Relaxed structures from a DFT study of the ligand transfer F* + Ga(CH3)3 → CH3* + GaF(CH3)2, which hands CH3 to a top Al atom (originally bonded to 3 O and 3 F) on fluorinated α-Al2O3(0001), with 15.3 F per nm²

They can include metastable forms and reference structures, such as a clean host or a free molecule. Learned potentials proposed many of the starting structures, and made any amorphous part.

A slab (Al42C3F42GaH9O42), relaxed in r2SCAN+rVV10 with the first 28 atoms held:
139
Lattice="12.5758 0 0 -6.2879 10.891 0 0 0 22.5" pbc="T T F"
F 10.91 0.639 6
F 1.387 1.123 6
F 3.873 1.349 6
F 6.419 2.195 6
F 9.472 2.679 6
F -0.618 2.905 6
F 1.928 3.751 6
F 4.981 4.235 6
F 7.466 4.461 6
F -2.563 5.307 6
F 0.489 5.791 6
F 2.975 6.017 6
F 5.521 6.863 6
F -4.002 7.347 6
F -1.516 7.573 6
F 1.03 8.419 6
F 4.082 8.903 6
F 6.568 9.129 6
F -3.462 9.975 6
F -0.409 10.459 6
F 2.077 10.684 6
Al 5.391 1.038 6.824
Al 0.899 2.593 6.824
Al 8.984 4.149 6.824
Al 4.492 5.705 6.824
Al 0.001 7.261 6.824
Al -4.491 8.817 6.824
Al 3.594 10.373 6.824
Al 2.696 0.519 7.152
Al 10.78 2.075 7.152
Al 6.289 3.63 7.153
Al 1.797 5.186 7.153
Al -2.694 6.742 7.152
Al 5.39 8.298 7.152
Al 0.899 9.854 7.153
O 4.28 0.076 8.065
O 6.779 0.556 8.066
O 9.604 0.924 8.066
O -0.211 1.632 8.066
O 2.287 2.112 8.066
O 5.114 2.48 8.066
O 7.873 3.188 8.066
O 10.371 3.668 8.066
O 0.622 4.036 8.066
O 3.382 4.744 8.066
O 5.88 5.224 8.066
O 8.706 5.591 8.065
O -1.11 6.3 8.066
O 1.389 6.78 8.066
O 4.215 7.147 8.066
O 6.975 7.855 8.065
O -3.103 8.335 8.065
O -0.276 8.703 8.066
O 2.483 9.411 8.066
O 4.981 9.892 8.065
O -4.768 10.259 8.065
Al 0 0 8.881
Al 8.085 1.556 8.882
Al 3.594 3.112 8.881
Al -0.897 4.667 8.881
Al 7.187 6.223 8.881
Al 2.695 7.78 8.881
Al -1.796 9.336 8.88
Al 5.392 1.037 9.425
Al 0.899 2.594 9.426
Al 8.983 4.148 9.425
Al 4.492 5.705 9.426
Al 0.002 7.261 9.426
Al -4.491 8.816 9.423
Al 3.594 10.374 9.426
O 8.362 0.113 10.243
O 11.189 0.483 10.242
O 1.113 0.961 10.242
O 3.871 1.669 10.24
O 6.697 2.038 10.242
O 9.197 2.517 10.242
O -0.621 3.225 10.242
O 2.205 3.594 10.243
O 4.705 4.073 10.242
O 7.463 4.78 10.242
O -2.285 5.149 10.24
O 0.214 5.629 10.243
O 2.972 6.336 10.243
O 5.799 6.706 10.242
O 8.298 7.183 10.238
O -1.519 7.892 10.242
O 1.308 8.262 10.242
O 3.807 8.74 10.24
O 6.565 9.449 10.238
O -3.182 9.817 10.238
O -0.683 10.296 10.242
Al 2.698 0.519 11.155
Al 10.781 2.075 11.164
Al 6.288 3.631 11.165
Al 1.797 5.186 11.164
Al -2.695 6.741 11.156
Al 5.39 8.3 11.156
Al 0.899 9.853 11.164
Al 0.001 0.001 11.477
Al 8.086 1.556 11.478
Al 3.593 3.111 11.478
Al -0.898 4.669 11.477
Al 7.186 6.223 11.477
Al 2.697 7.779 11.478
Al -1.795 9.335 11.477
F 7.056 0.401 12.311
F 9.601 1.242 12.311
F -0.481 1.469 12.311
F 2.563 1.953 12.309
F 5.108 2.798 12.31
F 7.599 3.025 12.311
F -1.925 3.513 12.31
F 0.616 4.356 12.312
F 3.107 4.579 12.312
F 6.157 5.071 12.311
F 8.704 5.907 12.305
F -1.386 6.14 12.309
F 1.668 6.625 12.312
F 4.215 7.466 12.309
F 6.71 7.704 12.301
F -2.84 8.183 12.302
F -0.282 9.019 12.311
F 2.21 9.247 12.311
F 5.258 9.736 12.306
F -4.766 10.562 12.3
F -2.28 10.807 12.304
H 7.98 6.352 14.783
H -2.152 10.02 14.79
H 6.028 10.28 14.793
H 1.153 0.462 14.923
H -1.936 8.259 14.918
H 6.353 7.051 14.952
Ga -4.426 8.886 15.239
C 7.378 7.084 15.324
C -2.478 9.12 15.313
C -5.606 10.452 15.317
H 7.357 6.764 16.371
H -2.182 9.239 16.36
H -5.858 10.646 16.364

A slab (Al42C3F42GaH9O42), relaxed in r2SCAN+rVV10 with the first 28 atoms held:
139
Lattice="12.5758 0 0 -6.2879 10.891 0 0 0 22.5" pbc="T T F"
F 10.91 0.639 6
F 1.387 1.123 6
F 3.873 1.349 6
F 6.419 2.195 6
F 9.472 2.679 6
F -0.618 2.905 6
F 1.928 3.751 6
F 4.981 4.235 6
F 7.466 4.461 6
F -2.563 5.307 6
F 0.489 5.791 6
F 2.975 6.017 6
F 5.521 6.863 6
F -4.002 7.347 6
F -1.516 7.573 6
F 1.03 8.419 6
F 4.082 8.903 6
F 6.568 9.129 6
F -3.462 9.975 6
F -0.409 10.459 6
F 2.077 10.684 6
Al 5.391 1.038 6.824
Al 0.899 2.593 6.824
Al 8.984 4.149 6.824
Al 4.492 5.705 6.824
Al 0.001 7.261 6.824
Al -4.491 8.817 6.824
Al 3.594 10.373 6.824
Al 2.696 0.519 7.153
Al 10.78 2.074 7.152
Al 6.289 3.631 7.153
Al 1.798 5.186 7.152
Al -2.694 6.743 7.153
Al 5.39 8.298 7.153
Al 0.899 9.854 7.153
O 4.28 0.076 8.066
O 6.778 0.556 8.066
O 9.604 0.924 8.066
O -0.211 1.632 8.065
O 2.287 2.112 8.066
O 5.114 2.48 8.066
O 7.873 3.188 8.067
O 10.371 3.668 8.066
O 0.622 4.036 8.065
O 3.382 4.743 8.066
O 5.88 5.224 8.066
O 8.706 5.592 8.066
O -1.11 6.3 8.066
O 1.389 6.779 8.065
O 4.215 7.147 8.065
O 6.974 7.856 8.066
O -3.103 8.335 8.066
O -0.277 8.703 8.065
O 2.483 9.412 8.066
O 4.981 9.892 8.066
O -4.768 10.259 8.066
Al 0.001 0 8.881
Al 8.085 1.556 8.881
Al 3.595 3.112 8.882
Al -0.897 4.668 8.88
Al 7.187 6.224 8.882
Al 2.695 7.779 8.881
Al -1.796 9.335 8.882
Al 5.39 1.037 9.426
Al 0.902 2.593 9.424
Al 8.983 4.15 9.426
Al 4.492 5.705 9.426
Al 0 7.261 9.425
Al -4.491 8.817 9.426
Al 3.593 10.371 9.424
O 8.363 0.114 10.243
O 11.188 0.483 10.24
O 1.112 0.962 10.243
O 3.871 1.669 10.243
O 6.698 2.039 10.242
O 9.197 2.515 10.243
O -0.619 3.226 10.237
O 2.206 3.594 10.242
O 4.706 4.073 10.242
O 7.464 4.78 10.243
O -2.285 5.151 10.24
O 0.214 5.629 10.242
O 2.972 6.335 10.242
O 5.798 6.706 10.242
O 8.298 7.185 10.242
O -1.52 7.892 10.242
O 1.307 8.261 10.24
O 3.807 8.739 10.239
O 6.564 9.449 10.242
O -3.184 9.818 10.243
O -0.683 10.296 10.241
Al 10.783 2.078 11.149
Al 2.697 0.519 11.165
Al 6.289 3.631 11.164
Al 1.797 5.186 11.164
Al -2.695 6.742 11.164
Al 5.389 8.298 11.162
Al 0.899 9.853 11.161
Al 0.002 0 11.477
Al 8.085 1.555 11.477
Al 3.594 3.112 11.478
Al -0.897 4.67 11.475
Al 7.186 6.225 11.478
Al 2.695 7.778 11.475
Al -1.795 9.335 11.478
F 7.055 0.402 12.309
F 9.605 1.239 12.318
F -0.489 1.473 12.304
F 2.565 1.957 12.312
F 5.109 2.798 12.311
F 7.601 3.023 12.312
F -1.929 3.511 12.299
F 0.616 4.353 12.31
F 3.107 4.58 12.311
F 6.158 5.068 12.311
F 8.701 5.91 12.311
F -1.384 6.136 12.311
F 1.666 6.625 12.31
F 4.208 7.469 12.313
F 6.698 7.694 12.311
F -2.825 8.18 12.311
F -0.28 9.021 12.31
F 2.211 9.25 12.302
F 5.252 9.74 12.306
F -4.772 10.577 12.31
F -2.279 10.805 12.311
H 9.006 3.088 14.696
H 1.745 10.76 14.746
H 6.132 10.353 14.758
H 0.335 1.165 14.921
H 2.997 9.508 14.856
H -1.89 3.502 15.088
Ga 10.345 0.943 15.204
C 12.231 0.396 15.289
C 9.856 2.838 15.333
C 2.658 10.46 15.263
H -0.094 0.215 16.34
H 2.39 10.291 16.312
H 9.553 3.05 16.364

A slab (Al42CF41H3O42), relaxed in r2SCAN+rVV10 with the first 28 atoms held:
129
Lattice="12.5758 0 0 -6.2879 10.891 0 0 0 22.5" pbc="T T F"
F 10.91 0.639 6
F 1.387 1.123 6
F 3.873 1.349 6
F 6.419 2.195 6
F 9.472 2.679 6
F -0.618 2.905 6
F 1.928 3.751 6
F 4.981 4.235 6
F 7.466 4.461 6
F -2.563 5.307 6
F 0.489 5.791 6
F 2.975 6.017 6
F 5.521 6.863 6
F -4.002 7.347 6
F -1.516 7.573 6
F 1.03 8.419 6
F 4.082 8.903 6
F 6.568 9.129 6
F -3.462 9.975 6
F -0.409 10.459 6
F 2.077 10.684 6
Al 5.391 1.038 6.824
Al 0.899 2.593 6.824
Al 8.984 4.149 6.824
Al 4.492 5.705 6.824
Al 0.001 7.261 6.824
Al -4.491 8.817 6.824
Al 3.594 10.373 6.824
Al 2.694 0.519 7.153
Al 10.782 2.072 7.156
Al 6.289 3.63 7.152
Al 1.797 5.187 7.152
Al -2.695 6.743 7.151
Al 5.391 8.3 7.154
Al 0.899 9.854 7.151
O 4.281 0.077 8.062
O 6.779 0.558 8.064
O 9.606 0.923 8.067
O -0.212 1.631 8.075
O 2.285 2.112 8.068
O 5.113 2.481 8.064
O 7.875 3.187 8.066
O 10.374 3.665 8.068
O 0.619 4.034 8.069
O 3.38 4.743 8.065
O 5.88 5.223 8.065
O 8.707 5.59 8.064
O -1.109 6.301 8.062
O 1.389 6.78 8.065
O 4.215 7.147 8.065
O 6.974 7.856 8.064
O -3.103 8.334 8.061
O -0.276 8.703 8.064
O 2.482 9.412 8.063
O 4.98 9.895 8.07
O -4.768 10.262 8.069
Al 8.089 1.555 8.878
Al 3.593 3.111 8.878
Al -0.9 4.672 8.875
Al 7.189 6.223 8.877
Al 2.696 7.782 8.878
Al -1.798 9.335 8.875
Al -6.286 10.887 8.905
Al 5.39 1.036 9.421
Al 0.892 2.594 9.431
Al 8.986 4.14 9.43
Al 4.493 5.706 9.423
Al 0.002 7.263 9.422
Al -4.496 8.821 9.426
Al 3.594 10.376 9.427
O 8.357 0.112 10.236
O 3.869 1.668 10.236
O 6.691 2.042 10.237
O 9.2 2.51 10.25
O 2.201 3.594 10.248
O 4.702 4.074 10.241
O 7.465 4.779 10.241
O -2.285 5.157 10.23
O 0.214 5.629 10.236
O 2.972 6.335 10.238
O 5.801 6.705 10.236
O 8.298 7.187 10.237
O -1.518 7.891 10.237
O 1.309 8.261 10.239
O 3.806 8.74 10.236
O 6.56 9.457 10.237
O -3.173 9.815 10.225
O -0.68 10.294 10.235
O 11.183 0.486 10.264
O 1.106 0.973 10.264
O -0.618 3.217 10.272
Al 2.7 0.505 11.148
Al 10.797 2.05 11.215
Al 6.285 3.635 11.16
Al 1.798 5.194 11.158
Al -2.698 6.749 11.154
Al 5.398 8.303 11.15
Al 0.9 9.853 11.157
Al -0.022 0.044 11.532
Al 8.067 1.56 11.462
Al 3.593 3.109 11.471
Al -0.909 4.681 11.463
Al 7.187 6.224 11.472
Al 2.702 7.783 11.472
Al -1.789 9.333 11.468
F 7.042 0.401 12.3
F 9.555 1.23 12.322
F 2.585 1.939 12.316
F 5.106 2.801 12.309
F 7.589 3.025 12.31
F -1.978 3.554 12.293
F 0.603 4.396 12.323
F 3.098 4.571 12.315
F 6.156 5.072 12.308
F 8.703 5.912 12.306
F -1.387 6.147 12.303
F 1.673 6.631 12.309
F 4.215 7.455 12.299
F 6.705 7.69 12.306
F -2.826 8.186 12.303
F -0.277 9.015 12.305
F 2.214 9.252 12.307
F 5.247 9.707 12.306
F -4.731 10.502 12.258
F -2.265 10.804 12.298
C -0.386 1.508 12.888
H 0.354 2.3 12.943
H 0.022 0.719 13.536
H 11.333 1.802 13.485
